Orthorhombic Y4AlZn5 from first principles

This crystal was built from Y2Ga3 (Cmcm; itself a constructed crystal) by replacing Ga by Al, then replacing 83.3% of the Al by Zn in an ordered pattern.

Structure relaxed by r2SCAN in our DFT code. Also run on that structure: the hybrid HSE06 (our DFT code). Relaxed separately: PBEsol (our DFT code) and the machine-learned potential PET-MAD-S 1.6.

Computing times, on virtual CPUs of a shared AMD EPYC server
Method | k-points | One run
r2SCAN (our DFT code) | 8×10×10 | 2.9 min on 2 CPUs
r2SCAN (VASP) | 8×10×10 | not given
PBEsol (our DFT code) | 8×10×10 | 2.8 min on 1 CPU
HSE06 (our DFT code) | 8×10×10 | 2.2 min on 16 CPUs
PET-MAD-S 1.6 | n/a | under 1 s on 1 CPU
One run is the wall time to compute the 10-atom cell from scratch, at fixed geometry with those k-points, plus any analysis of its bands, orbitals and charges, which differs between methods.

HSE06 tends to make a metal's bands too wide and its moments too large, so a GGA is often nearer to measurement. The density of states is a broadened average over interpolated bands, and can be 20% or more from the value at the Fermi level itself.

data_Y4AlZn5
_symmetry_space_group_name_H-M 'Amm2'
_symmetry_Int_Tables_number 38
_cell_length_a 4.421
_cell_length_b 3.655
_cell_length_c 26.697
_cell_angle_alpha 90
_cell_angle_beta 90
_cell_angle_gamma 90
loop_
_atom_site_label
_atom_site_fract_x
_atom_site_fract_y
_atom_site_fract_z
Zn1 0 0 0.3819
Zn2 0.5 0 0.6188
Zn3 0 0 0.4761
Al1 0.5 0 0.5229
Zn4 0 0 0.6708
Zn5 0.5 0 0.3292
Y1 0 0 0.074
Y2 0.5 0 0.9259
Y3 0 0 0.7927
Y4 0.5 0 0.2078

At 0 K, PET-MAD-S 1.6 finds a vibration that is very soft or unstable. Its r2SCAN energy of mixing from Y2Al3 and Y2Zn3 in the Cmcm structure is −5 meV/atom.

Property | Method and value
Formation energy (eV/atom) | r2SCAN gives −0.432, PBEsol gives −0.385, PET-MAD-S 1.6 gives −0.447
Volume per atom (Å³) | r2SCAN gives 21.57, PBEsol gives 20.78, PET-MAD-S 1.6 gives 21.52
Bulk modulus (GPa) | PET-MAD-S 1.6 gives 61
Density of states within 0.4 eV of E_F (states/eV per atom) | r2SCAN gives 0.76, HSE06 gives 0.64, PBEsol gives 0.83

It has no band gap in r2SCAN. It has none in HSE06 either.